Relaxed point defects in Ru2Si3 (Pbcn)

Each is one defect in a periodic cell, named by the atoms that it adds and removes. Nearby atoms may have rearranged, and its site needn't be the most stable one. Unless it was free, the lattice is the bulk crystal's, which may come from another functional.

One interstitial C atom (CRu32Si48, charge +2), loosely relaxed in r2SCAN:
81
Lattice="0 8.9462 -5.5363 0 8.9462 5.5363 11.0841 0 0" pbc="T T T"
Si 2.006 8.385 -5.042
Ru 2.801 10.673 -4.27
Ru 0.025 9.333 -4.164
Ru 5.517 9.604 -4.176
Ru 8.342 10.637 -4.105
Si 4.273 7.794 -3.392
Si 9.126 8.367 -3.316
Si 0.817 7.127 -3.118
Si 10.268 10.809 -2.471
Si 6.381 6.313 -2.423
Si 1.954 9.542 -2.355
Si 4.851 11.086 -2.426
Si 3.51 5.044 -2.278
Si 3.578 13.957 -2.329
Si 9.62 5.43 -2.207
Si 7.206 9.692 -2.208
Ru 2.812 2.776 -1.501
Ru 2.745 7.335 -1.472
Ru 0.001 3.818 -1.401
Ru 5.554 4.181 -1.423
Ru 5.536 8.292 -1.39
Ru 0.003 8.587 -1.397
Ru 2.792 11.743 -1.438
Ru 11.077 12.747 -1.407
Ru 8.263 2.808 -1.333
Ru 8.345 7.326 -1.337
Ru 8.271 11.748 -1.333
Ru 5.551 13.071 -1.35
Si 1.356 5.547 -0.616
Si 1.491 14.322 -0.6
Si 7.569 5.036 -0.498
Si 3.862 9.636 -0.507
Si 9.141 9.551 -0.47
Si 7.552 13.989 -0.5
Si 0.831 1.853 -0.355
Si 4.708 15.245 -0.374
Si 4.736 6.32 -0.323
Si 0.801 10.808 -0.325
Si 6.354 2.631 0.229
Si 10.238 7.124 0.32
Si 6.347 11.586 0.322
Si 10.265 16.036 0.262
Si 3.554 3.943 0.361
Si 1.922 8.348 0.502
Si 3.556 12.858 0.496
Si 9.686 3.477 0.561
Si 7.05 8.114 0.575
Si 9.601 12.523 0.558
Si 6.911 16.868 0.551
Ru 2.803 6.133 1.287
Ru 2.697 10.645 1.295
Ru 2.801 15.093 1.302
C 4.738 2.72 1.385
Ru 5.538 4.794 1.381
Ru 11.074 5.166 1.367
Ru 8.238 6.172 1.433
Ru 11.056 9.315 1.368
Ru 5.519 9.647 1.371
Ru 8.341 10.64 1.445
Ru 5.532 13.842 1.374
Ru 11.08 14.125 1.365
Ru 8.271 15.107 1.438
Si 1.532 3.616 2.18
Si 4.09 7.991 2.153
Si 1.472 12.532 2.172
Si 7.549 3.914 2.257
Si 9.084 8.398 2.283
Si 7.518 12.877 2.266
Si 4.715 11.59 2.444
Si 0.803 7.081 2.481
Si 6.363 6.304 3.063
Si 10.254 10.813 3.075
Si 1.945 9.512 3.195
Si 9.586 5.39 3.317
Si 7.015 9.855 3.327
Ru 2.73 7.294 4.062
Ru 5.534 8.249 4.109
Ru 11.068 8.606 4.142
Ru 8.346 7.28 4.206
Si 3.932 9.717 4.861
Si 9.061 9.513 5.026

One interstitial C atom (CRu32Si48, charge +4), loosely relaxed in r2SCAN:
81
Lattice="0 8.9462 -5.5363 0 8.9462 5.5363 11.0841 0 0" pbc="T T T"
Si 2.014 8.402 -5.06
Ru 0.056 9.35 -4.164
Ru 5.525 9.704 -4.174
Ru 2.855 10.702 -4.23
Ru 8.361 10.615 -4.12
Si 4.135 7.954 -3.42
Si 9.191 8.334 -3.327
Si 0.815 7.13 -3.143
Si 6.358 6.32 -2.482
Si 10.283 10.81 -2.474
Si 1.936 9.555 -2.352
Si 3.502 5.04 -2.282
Si 3.536 13.965 -2.295
Si 9.604 5.426 -2.222
Si 7.324 9.64 -2.208
Si 9.545 14.29 -2.226
Si 4.953 10.783 -2.116
Ru 2.829 2.779 -1.483
Ru 2.75 7.346 -1.467
Ru 5.533 8.351 -1.459
Ru 5.526 12.981 -1.456
Ru 0.007 3.833 -1.404
Ru 5.546 4.158 -1.439
Ru 8.326 7.344 -1.354
Ru 0.004 8.569 -1.403
Ru 2.803 11.71 -1.444
Ru 8.276 11.754 -1.35
Ru 11.079 12.747 -1.404
Ru 8.274 2.822 -1.35
Si 1.301 5.608 -0.617
Si 1.458 14.354 -0.59
Si 7.558 5.053 -0.529
Si 9.176 9.561 -0.455
Si 7.485 13.984 -0.507
Si 0.846 1.871 -0.358
Si 4.739 6.329 -0.354
Si 3.776 9.513 -0.432
Si 4.722 15.259 -0.358
Si 0.811 10.821 -0.311
Si 6.426 2.64 0.22
Si 10.262 16.004 0.219
Si 10.222 7.123 0.326
Si 6.345 11.578 0.309
Si 3.47 3.974 0.403
Si 1.865 8.303 0.519
Si 9.594 12.525 0.548
Si 3.523 12.851 0.487
Si 7.036 17.023 0.534
Si 9.704 3.466 0.552
Si 7.068 8.128 0.57
Ru 5.529 4.759 1.336
Ru 2.802 6.133 1.291
Ru 2.692 10.638 1.312
Ru 5.534 13.79 1.321
Ru 2.812 15.109 1.3
Ru 11.069 5.16 1.37
Ru 8.23 6.172 1.414
Ru 11.043 9.32 1.364
Ru 5.516 9.628 1.356
Ru 8.333 10.637 1.434
Ru 11.079 14.121 1.36
Ru 8.255 15.123 1.423
C 4.767 2.75 1.614
Si 1.517 3.606 2.2
Si 7.566 3.917 2.23
Si 4.078 7.994 2.166
Si 1.462 12.519 2.184
Si 7.529 12.879 2.242
Si 9.079 8.398 2.288
Si 4.71 11.585 2.419
Si 0.784 7.06 2.507
Si 6.349 6.31 3.017
Si 10.266 10.825 3.063
Si 1.961 9.513 3.22
Si 6.989 9.885 3.317
Ru 2.73 7.284 4.064
Ru 5.54 8.25 4.122
Ru 11.074 8.606 4.14
Ru 8.338 7.262 4.192
Si 3.994 9.782 4.864
Si 9.076 9.52 4.995

One interstitial C atom (CRu32Si48, charge -2), loosely relaxed in r2SCAN:
81
Lattice="0 8.9462 -5.5363 0 8.9462 5.5363 11.0841 0 0" pbc="T T T"
Si 1.948 8.323 -5.07
Si 7.037 8.03 -4.959
Ru 11.055 9.284 -4.179
Ru 5.53 9.603 -4.165
Ru 2.712 10.463 -4.213
Ru 8.336 10.549 -4.096
Si 1.337 12.247 -3.352
Si 4.008 8.046 -3.349
Si 9.085 8.347 -3.252
Si 0.804 7.094 -3.098
Si 4.685 11.57 -3.125
Si 6.359 6.304 -2.441
Si 10.234 10.724 -2.422
Si 3.562 14.012 -2.336
Si 3.54 5.03 -2.243
Si 9.619 5.373 -2.2
Si 2.028 9.465 -2.214
Si 6.935 9.936 -2.199
Si 9.55 14.277 -2.212
Ru 2.844 2.748 -1.48
Ru 2.699 7.226 -1.467
Ru 2.81 11.759 -1.474
Ru 11.072 3.748 -1.424
Ru 5.564 4.113 -1.417
Ru 5.547 8.271 -1.401
Ru 11.067 8.58 -1.403
Ru 11.065 12.697 -1.389
Ru 5.525 13.047 -1.401
Ru 8.269 2.768 -1.324
Ru 8.368 7.238 -1.316
Ru 8.262 11.743 -1.333
Si 4.152 9.961 -0.595
Si 1.494 14.294 -0.622
Si 7.556 4.999 -0.481
Si 1.412 5.391 -0.527
Si 9.066 9.474 -0.49
Si 7.503 13.987 -0.505
Si 0.84 1.78 -0.376
Si 4.749 6.333 -0.305
Si 0.82 10.778 -0.308
Si 4.717 15.259 -0.329
Si 6.349 2.611 0.305
Si 10.254 7.077 0.342
Si 6.39 11.625 0.317
Si 10.263 16.03 0.288
Si 9.704 3.316 0.548
Si 3.427 3.818 0.514
Si 2.069 8.394 0.507
Si 3.563 12.859 0.466
Si 6.999 8.032 0.557
Si 9.589 12.516 0.573
C 1.922 4.688 1.14
Ru 2.753 10.634 1.288
Ru 2.801 15.056 1.314
Ru 5.506 4.754 1.357
Ru 10.933 5.057 1.36
Ru 3.053 6.435 1.355
Ru 0.006 9.28 1.357
Ru 5.588 9.707 1.363
Ru 8.379 10.622 1.441
Ru 5.552 13.787 1.36
Ru 11.082 14.099 1.365
Ru 8.271 15.072 1.446
Ru 8.199 6.165 1.454
Si 7.541 3.893 2.233
Si 4.066 8.238 2.229
Si 1.53 12.551 2.19
Si 9.09 8.366 2.27
Si 7.527 12.855 2.294
Si 0.87 7.065 2.361
Si 4.735 11.602 2.441
Si 6.312 6.304 3.043
Si 10.27 10.764 3.044
Si 1.98 9.499 3.218
Si 7.009 9.874 3.334
Ru 2.734 7.265 4.102
Ru 5.563 8.254 4.149
Ru 0 8.569 4.122
Ru 8.355 7.241 4.216
Si 4.038 9.798 4.944
Si 9.088 9.472 5.015

One interstitial C atom (CRu32Si48, charge -1, atomic moments summing to 0.8 μB), loosely relaxed in r2SCAN:
81
Lattice="0 8.9462 -5.5363 0 8.9462 5.5363 11.0841 0 0" pbc="T T T"
Si 1.952 8.324 -5.082
Si 7.043 8.035 -4.961
Ru 11.062 9.287 -4.17
Ru 5.535 9.604 -4.167
Ru 2.721 10.462 -4.211
Ru 8.34 10.553 -4.094
Si 4.003 8.057 -3.361
Si 9.09 8.345 -3.255
Si 1.321 12.212 -3.342
Si 0.807 7.103 -3.112
Si 4.692 11.565 -3.12
Si 6.365 6.313 -2.461
Si 10.233 10.72 -2.417
Si 3.59 14.025 -2.35
Si 3.536 5.021 -2.256
Si 9.617 5.366 -2.202
Si 2.03 9.47 -2.213
Si 6.944 9.924 -2.198
Si 9.543 14.268 -2.201
Ru 2.845 2.752 -1.476
Ru 2.715 7.235 -1.47
Ru 2.81 11.759 -1.476
Ru 0 3.762 -1.399
Ru 5.568 4.108 -1.414
Ru 5.547 8.268 -1.403
Ru 11.076 8.575 -1.391
Ru 11.063 12.694 -1.385
Ru 5.528 13.04 -1.397
Ru 8.274 2.772 -1.323
Ru 8.369 7.238 -1.317
Ru 8.264 11.738 -1.329
Si 4.168 9.974 -0.597
Si 1.505 14.275 -0.626
Si 7.558 5.003 -0.487
Si 1.361 5.487 -0.523
Si 9.069 9.474 -0.486
Si 7.5 13.984 -0.5
Si 0.844 1.78 -0.373
Si 4.77 6.295 -0.354
Si 0.819 10.786 -0.297
Si 4.716 15.262 -0.321
Si 6.352 2.609 0.304
Si 10.241 7.079 0.345
Si 6.388 11.614 0.323
Si 10.265 16.021 0.284
Si 3.442 3.82 0.516
Si 2.03 8.414 0.474
Si 3.566 12.855 0.464
Si 9.686 3.338 0.556
Si 6.997 8.022 0.558
Si 9.583 12.52 0.577
C 1.908 4.687 1.172
Ru 3.039 6.426 1.28
Ru 2.749 10.626 1.293
Ru 2.803 15.058 1.306
Ru 5.504 4.759 1.359
Ru 10.963 5.064 1.367
Ru 11.081 9.283 1.366
Ru 5.58 9.685 1.367
Ru 8.373 10.619 1.445
Ru 5.551 13.781 1.362
Ru 0.001 14.095 1.369
Ru 8.273 15.071 1.447
Ru 8.208 6.153 1.455
Si 7.535 3.886 2.24
Si 4.044 8.226 2.242
Si 1.53 12.547 2.193
Si 9.084 8.365 2.276
Si 7.524 12.851 2.294
Si 0.865 7.088 2.37
Si 4.735 11.592 2.442
Si 6.314 6.303 3.045
Si 10.27 10.778 3.053
Si 1.978 9.499 3.223
Si 7.013 9.865 3.336
Ru 2.721 7.253 4.08
Ru 5.555 8.25 4.148
Ru -0.001 8.572 4.133
Ru 8.354 7.24 4.216
Si 4.059 9.82 4.944
Si 9.087 9.475 5.019

One interstitial C atom (CRu32Si48, charge +3, atomic moments summing to 0.8 μB), loosely relaxed in r2SCAN:
81
Lattice="0 8.9462 -5.5363 0 8.9462 5.5363 11.0841 0 0" pbc="T T T"
Si 2.014 8.388 -5.04
Ru 2.829 10.69 -4.254
Ru 0.043 9.341 -4.163
Ru 5.519 9.636 -4.185
Ru 8.355 10.632 -4.11
Si 4.25 7.816 -3.409
Si 9.155 8.357 -3.322
Si 0.818 7.128 -3.124
Si 10.276 10.812 -2.473
Si 6.375 6.316 -2.436
Si 1.948 9.546 -2.356
Si 3.503 5.043 -2.276
Si 4.875 10.945 -2.305
Si 3.562 13.954 -2.323
Si 9.615 5.432 -2.211
Si 7.265 9.676 -2.208
Ru 2.818 2.778 -1.49
Ru 2.75 7.345 -1.47
Ru 0.003 3.828 -1.4
Ru 5.548 4.17 -1.424
Ru 5.535 8.335 -1.429
Ru 0.004 8.582 -1.398
Ru 2.794 11.735 -1.44
Ru 11.077 12.749 -1.406
Ru 5.543 13.039 -1.383
Ru 8.266 2.816 -1.339
Ru 8.335 7.339 -1.344
Ru 8.276 11.752 -1.337
Si 1.336 5.576 -0.617
Si 1.478 14.336 -0.597
Si 7.562 5.044 -0.506
Si 3.823 9.591 -0.472
Si 9.158 9.559 -0.462
Si 7.528 13.988 -0.5
Si 0.834 1.86 -0.36
Si 4.714 15.24 -0.381
Si 4.739 6.33 -0.336
Si 0.804 10.814 -0.321
Si 6.397 2.627 0.223
Si 10.266 16.025 0.246
Si 10.231 7.125 0.323
Si 6.344 11.583 0.316
Si 3.497 3.966 0.387
Si 1.898 8.334 0.508
Si 3.547 12.856 0.494
Si 6.952 16.91 0.541
Si 9.69 3.481 0.559
Si 7.06 8.127 0.572
Si 9.601 12.524 0.556
Ru 2.805 6.139 1.288
Ru 2.694 10.647 1.304
Ru 2.803 15.097 1.3
C 4.76 2.71 1.434
Ru 5.529 4.769 1.363
Ru 11.074 5.167 1.369
Ru 8.233 6.174 1.425
Ru 11.051 9.322 1.368
Ru 5.517 9.642 1.364
Ru 8.337 10.641 1.442
Ru 5.532 13.832 1.361
Ru 11.08 14.125 1.365
Ru 8.266 15.114 1.435
Si 1.515 3.604 2.191
Si 4.087 7.993 2.158
Si 1.466 12.528 2.18
Si 7.551 3.915 2.251
Si 9.085 8.399 2.285
Si 7.521 12.879 2.256
Si 4.714 11.588 2.441
Si 0.795 7.075 2.493
Si 6.355 6.299 3.046
Si 10.258 10.821 3.072
Si 1.945 9.514 3.201
Si 9.569 5.373 3.315
Si 7.013 9.858 3.324
Ru 2.731 7.295 4.064
Ru 5.535 8.248 4.112
Ru 11.068 8.607 4.141
Ru 8.341 7.275 4.199
Si 3.936 9.725 4.855
Si 9.066 9.515 5.017

One interstitial Ni atom (NiRu32Si48, charge +2), relaxed in r2SCAN:
81
Lattice="0 8.9462 -5.5363 0 8.9462 5.5363 11.0841 0 0" pbc="T T T"
Si 2.026 8.36 -5.026
Ru 0.002 9.173 -4.153
Ru 5.545 9.625 -4.154
Ru 2.748 10.635 -4.229
Ru 8.341 10.635 -4.077
Si 4.069 8.022 -3.341
Si 9.062 8.361 -3.281
Si 0.812 7.076 -3.086
Si 4.734 11.564 -3.077
Si 6.346 6.336 -2.495
Si 10.2 10.644 -2.376
Si 3.542 5.027 -2.292
Si 1.997 9.509 -2.3
Si 3.65 14.045 -2.254
Si 9.575 5.336 -2.202
Si 7.018 9.854 -2.198
Si 9.583 14.318 -2.194
Ru 2.806 2.784 -1.463
Ru 2.722 7.256 -1.454
Ru 2.838 11.759 -1.463
Ru 0.034 12.714 -1.506
Ru 5.517 4.098 -1.385
Ru 5.539 8.257 -1.389
Ru 0.012 8.599 -1.371
Ru 5.572 13.044 -1.384
Ru 8.25 2.813 -1.307
Ru 11.054 3.768 -1.263
Ru 8.358 7.258 -1.317
Ru 8.282 11.73 -1.308
Si 1.508 5.369 -0.577
Si 4.086 9.877 -0.585
Si 1.515 14.281 -0.567
Si 7.44 5.098 -0.516
Si 9.069 9.469 -0.451
Si 7.547 13.973 -0.479
Si 0.889 1.698 -0.393
Si 4.714 6.312 -0.332
Si 0.845 10.806 -0.327
Si 4.742 15.282 -0.274
Si 6.355 2.618 0.308
Si 10.262 7.143 0.325
Si 6.366 11.558 0.324
Si 10.277 16.022 0.316
Si 3.62 3.878 0.443
Si 1.991 8.39 0.469
Si 9.637 12.458 0.549
Si 3.556 12.839 0.496
Si 9.339 3.85 0.578
Si 6.988 7.986 0.576
Si 7.018 16.966 0.571
Ru 2.815 6.116 1.319
Ru 2.729 10.618 1.305
Ru 2.822 15.076 1.314
Ni 0.003 2.749 1.383
Ru 5.544 4.852 1.383
Ru 0.003 5.239 1.383
Ru 8.273 6.116 1.447
Ru 0.002 9.326 1.383
Ru 5.544 9.61 1.383
Ru 5.544 13.765 1.383
Ru 0.002 14.05 1.383
Ru 8.36 10.618 1.463
Ru 8.267 15.075 1.453
Si 1.75 3.851 2.189
Si 4.1 7.987 2.191
Si 1.447 12.453 2.217
Si 7.469 3.878 2.324
Si 9.096 8.391 2.297
Si 7.532 12.839 2.272
Si 0.827 7.143 2.442
Si 4.723 11.559 2.443
Si 6.374 6.312 3.098
Si 10.242 10.806 3.094
Si 2.019 9.469 3.218
Si 7.002 9.877 3.351
Ru 2.731 7.258 4.083
Ru 11.077 8.6 4.138
Ru 8.367 7.256 4.22
Ru 5.549 8.257 4.156
Si 4.071 9.855 4.964
Si 9.091 9.509 5.067

One interstitial Ni atom (NiRu32Si48, charge +4), relaxed in r2SCAN:
81
Lattice="0 8.9462 -5.5363 0 8.9462 5.5363 11.0841 0 0" pbc="T T T"
Si 1.988 8.328 -5.046
Ru 0.002 9.194 -4.153
Ru 5.544 9.622 -4.154
Ru 2.666 10.677 -4.235
Ru 8.423 10.677 -4.07
Si 4.126 7.958 -3.338
Si 9.1 8.328 -3.26
Si 0.825 7.051 -3.061
Si 4.717 11.561 -3.079
Si 6.347 6.333 -2.483
Si 3.546 5.029 -2.293
Si 2.003 9.516 -2.28
Si 10.215 10.636 -2.335
Si 3.666 14.053 -2.26
Si 9.56 5.325 -2.203
Si 7.032 9.863 -2.208
Si 9.565 14.302 -2.184
Ru 2.797 2.788 -1.469
Ru 2.726 7.258 -1.457
Ru 2.833 11.764 -1.462
Ru 0.035 12.715 -1.494
Ru 5.516 4.101 -1.384
Ru 5.544 8.266 -1.389
Ru 0.014 8.589 -1.373
Ru 5.573 13.047 -1.384
Ru 8.255 2.817 -1.308
Ru 11.054 3.769 -1.275
Ru 8.351 7.259 -1.312
Ru 8.29 11.733 -1.301
Si 4.056 0.918 -0.562
Si 1.525 5.354 -0.586
Si 4.101 9.894 -0.583
Si 1.53 14.271 -0.566
Si 7.424 5.107 -0.51
Si 7.543 13.975 -0.478
Si 0.874 1.69 -0.434
Si 9.069 9.464 -0.438
Si 4.718 6.324 -0.322
Si 0.849 10.815 -0.303
Si 4.741 15.28 -0.287
Si 6.372 2.614 0.31
Si 10.266 7.14 0.328
Si 6.365 11.557 0.319
Si 10.264 15.997 0.292
Si 3.631 3.876 0.428
Si 9.343 3.904 0.53
Si 1.998 8.392 0.468
Si 3.564 12.838 0.496
Si 6.992 7.996 0.583
Si 9.628 12.465 0.562
Si 6.961 16.902 0.568
Ru 2.81 6.111 1.318
Ru 2.733 10.618 1.301
Ru 2.824 15.08 1.311
Ni 0.003 2.716 1.383
Ru 5.544 4.848 1.383
Ru 0.002 5.219 1.383
Ru 8.278 6.111 1.449
Ru 0.002 9.314 1.383
Ru 5.544 9.614 1.383
Ru 5.544 13.774 1.383
Ru 0.002 14.053 1.383
Ru 8.356 10.618 1.466
Ru 8.265 15.079 1.456
Si 1.745 3.904 2.236
Si 4.095 7.997 2.184
Si 1.457 12.462 2.204
Si 7.458 3.876 2.339
Si 9.09 8.392 2.299
Si 7.524 12.837 2.271
Si 0.822 7.14 2.438
Si 4.723 11.558 2.448
Si 6.37 6.324 3.088
Si 10.239 10.815 3.07
Si 2.019 9.464 3.205
Si 6.988 9.893 3.35
Ru 2.737 7.259 4.079
Ru 11.074 8.59 4.141
Ru 8.362 7.258 4.223
Ru 5.544 8.267 4.156
Si 9.085 9.516 5.047

One interstitial Ni atom (NiRu32Si48), loosely relaxed in r2SCAN:
81
Lattice="0 8.9462 -5.5363 0 8.9462 5.5363 11.0841 0 0" pbc="T T T"
Si 7.022 8.017 -4.96
Si 2.022 8.368 -5.038
Ru 0.002 9.161 -4.154
Ru 5.544 9.62 -4.154
Ru 2.745 10.63 -4.232
Ru 8.345 10.631 -4.073
Si 4.064 8.02 -3.346
Si 9.066 8.368 -3.269
Si 0.822 7.084 -3.104
Si 4.726 11.567 -3.091
Si 6.347 6.318 -2.486
Si 10.252 10.7 -2.359
Si 3.525 5.01 -2.278
Si 1.987 9.505 -2.306
Si 3.622 14.023 -2.251
Si 9.661 5.43 -2.187
Si 7.021 9.84 -2.197
Ru 2.824 2.759 -1.476
Ru 2.723 7.257 -1.459
Ru 2.841 11.735 -1.461
Ru 11.083 3.782 -1.396
Ru 5.523 4.096 -1.384
Ru 5.538 8.244 -1.389
Ru 0.008 8.581 -1.371
Ru 0.004 12.728 -1.374
Ru 5.566 13.042 -1.384
Ru 8.248 2.789 -1.309
Ru 8.352 7.264 -1.313
Ru 8.264 11.704 -1.294
Si 1.4 5.446 -0.6
Si 4.084 9.862 -0.587
Si 1.43 14.374 -0.583
Si 7.468 5.076 -0.519
Si 9.076 9.475 -0.461
Si 7.564 13.957 -0.492
Si 0.836 1.754 -0.41
Si 4.712 6.295 -0.334
Si 0.841 10.788 -0.329
Si 4.74 15.264 -0.283
Si 6.363 2.621 0.321
Si 10.256 7.142 0.337
Si 6.364 11.559 0.33
Si 10.266 16.03 0.334
Si 3.583 3.885 0.439
Si 1.998 8.388 0.467
Si 3.542 12.844 0.484
Si 9.386 3.829 0.551
Si 6.995 7.985 0.583
Si 9.624 12.468 0.573
Ru 2.814 6.11 1.314
Ru 2.732 10.606 1.301
Ru 2.826 15.071 1.311
Ni 0.003 2.717 1.384
Ru 5.544 4.833 1.383
Ru 0.003 5.258 1.383
Ru 0.002 9.306 1.382
Ru 5.544 9.604 1.384
Ru 5.544 13.753 1.383
Ru 0.002 14.069 1.383
Ru 8.274 6.111 1.453
Ru 8.357 10.607 1.467
Ru 8.263 15.07 1.457
Si 1.703 3.829 2.217
Si 4.092 7.987 2.184
Si 1.462 12.465 2.194
Si 7.506 3.886 2.328
Si 9.09 8.388 2.298
Si 7.546 12.845 2.283
Si 0.832 7.143 2.429
Si 4.725 11.56 2.437
Si 6.376 6.295 3.1
Si 10.248 10.786 3.095
Si 2.011 9.475 3.228
Si 9.692 5.451 3.365
Si 7.004 9.861 3.354
Ru 2.737 7.264 4.079
Ru 11.08 8.58 4.14
Ru 8.365 7.257 4.225
Ru 5.55 8.244 4.156
Si 4.068 9.842 4.963
Si 9.101 9.505 5.073

One interstitial Ni atom (NiRu32Si48, charge +1, atomic moments summing to 0.9 μB), relaxed in r2SCAN:
81
Lattice="0 8.9462 -5.5363 0 8.9462 5.5363 11.0841 0 0" pbc="T T T"
Si 7.024 8.028 -4.963
Si 2.02 8.362 -5.033
Ru 0.002 9.171 -4.153
Ru 5.544 9.627 -4.153
Ru 2.745 10.634 -4.23
Ru 8.344 10.634 -4.076
Si 4.063 8.029 -3.342
Si 9.068 8.362 -3.274
Si 0.815 7.076 -3.09
Si 4.73 11.567 -3.081
Si 6.346 6.332 -2.493
Si 10.223 10.669 -2.366
Si 3.536 5.021 -2.29
Si 1.992 9.507 -2.303
Si 3.64 14.038 -2.254
Si 9.597 5.361 -2.196
Si 7.024 9.846 -2.198
Si 9.616 14.334 -2.182
Ru 2.813 2.777 -1.467
Ru 2.722 7.256 -1.456
Ru 2.837 11.753 -1.459
Ru 5.519 4.098 -1.385
Ru 5.539 8.254 -1.39
Ru 0.009 8.591 -1.373
Ru 0.02 12.715 -1.443
Ru 5.57 13.045 -1.385
Ru 8.252 2.806 -1.309
Ru 11.068 3.769 -1.327
Ru 8.354 7.262 -1.315
Ru 8.275 11.723 -1.302
Si 1.475 5.385 -0.588
Si 4.086 9.873 -0.585
Si 1.493 14.306 -0.574
Si 7.449 5.092 -0.516
Si 9.072 9.471 -0.454
Si 7.552 13.967 -0.481
Si 0.865 1.723 -0.403
Si 4.713 6.306 -0.336
Si 0.843 10.792 -0.331
Si 4.742 15.278 -0.277
Si 6.358 2.621 0.312
Si 10.261 7.14 0.325
Si 6.365 11.559 0.325
Si 10.274 16.022 0.32
Si 3.604 3.883 0.443
Si 1.993 8.388 0.47
Si 3.549 12.843 0.495
Si 9.36 3.845 0.562
Si 6.988 7.985 0.579
Si 9.644 12.453 0.56
Ru 2.814 6.116 1.316
Ru 2.729 10.614 1.302
Ru 2.826 15.079 1.311
Ni 0.002 2.741 1.384
Ru 5.544 4.847 1.383
Ru 0.002 5.249 1.383
Ru 0.002 9.318 1.383
Ru 5.544 9.609 1.383
Ru 5.544 13.762 1.383
Ru 0.002 14.061 1.383
Ru 8.274 6.116 1.45
Ru 8.359 10.615 1.464
Ru 8.263 15.078 1.455
Si 1.729 3.845 2.205
Si 4.1 7.985 2.188
Si 1.441 12.45 2.207
Si 7.484 3.883 2.324
Si 9.095 8.388 2.296
Si 7.539 12.842 2.273
Si 0.828 7.141 2.442
Si 4.723 11.559 2.442
Si 6.376 6.306 3.102
Si 10.244 10.792 3.097
Si 2.016 9.472 3.221
Si 7.003 9.874 3.352
Ru 2.736 7.262 4.081
Ru 11.079 8.591 4.139
Ru 8.366 7.257 4.223
Ru 5.55 8.254 4.156
Si 4.065 9.847 4.965
Si 9.096 9.507 5.07

One interstitial Ni atom (NiRu32Si48, charge +3, atomic moments summing to 1 μB), relaxed in r2SCAN:
81
Lattice="0 8.9462 -5.5363 0 8.9462 5.5363 11.0841 0 0" pbc="T T T"
Si 2.007 8.344 -5.038
Ru 0.002 9.187 -4.153
Ru 5.544 9.627 -4.153
Ru 2.698 10.654 -4.231
Ru 8.39 10.654 -4.075
Si 4.087 8.004 -3.338
Si 9.081 8.344 -3.269
Si 0.82 7.062 -3.068
Si 4.725 11.563 -3.079
Si 6.344 6.338 -2.495
Si 3.544 5.027 -2.295
Si 2.003 9.512 -2.285
Si 10.205 10.637 -2.349
Si 3.66 14.051 -2.255
Si 9.562 5.327 -2.204
Si 7.027 9.858 -2.203
Si 9.574 14.309 -2.19
Ru 2.801 2.786 -1.465
Ru 2.723 7.256 -1.454
Ru 2.835 11.763 -1.461
Ru 0.034 12.714 -1.5
Ru 5.515 4.098 -1.384
Ru 5.543 8.262 -1.39
Ru 0.012 8.595 -1.372
Ru 5.573 13.044 -1.385
Ru 8.253 2.817 -1.309
Ru 11.054 3.768 -1.27
Ru 8.354 7.258 -1.315
Ru 8.287 11.732 -1.305
Si 1.516 5.361 -0.58
Si 4.098 9.89 -0.584
Si 1.527 14.272 -0.565
Si 7.429 5.105 -0.515
Si 7.545 13.973 -0.475
Si 0.884 1.69 -0.42
Si 9.066 9.464 -0.443
Si 4.716 6.316 -0.332
Si 0.848 10.809 -0.316
Si 4.744 15.284 -0.275
Si 6.364 2.617 0.31
Si 10.263 7.141 0.324
Si 6.366 11.558 0.322
Si 10.269 16.008 0.299
Si 3.625 3.878 0.435
Si 9.339 3.884 0.55
Si 1.997 8.39 0.471
Si 3.558 12.839 0.499
Si 6.984 7.983 0.579
Si 9.644 12.451 0.554
Si 7.001 16.95 0.568
Ru 2.812 6.112 1.319
Ru 2.73 10.618 1.302
Ru 2.823 15.082 1.312
Ni 0.002 2.728 1.383
Ru 5.544 4.852 1.383
Ru 0.002 5.232 1.383
Ru 8.276 6.112 1.448
Ru 0.002 9.321 1.383
Ru 5.544 9.61 1.383
Ru 5.544 13.767 1.384
Ru 0.003 14.053 1.383
Ru 8.359 10.619 1.464
Ru 8.266 15.082 1.454
Si 1.749 3.884 2.217
Si 4.105 7.984 2.187
Si 1.442 12.448 2.212
Si 7.463 3.878 2.332
Si 9.091 8.39 2.295
Si 7.53 12.839 2.268
Si 0.825 7.141 2.442
Si 4.722 11.558 2.444
Si 6.372 6.316 3.098
Si 10.24 10.809 3.083
Si 2.022 9.464 3.209
Si 6.991 9.89 3.35
Ru 2.734 7.258 4.081
Ru 11.076 8.595 4.139
Ru 8.365 7.256 4.221
Ru 5.547 8.262 4.157
Si 4.062 9.858 4.97
Si 9.086 9.512 5.051
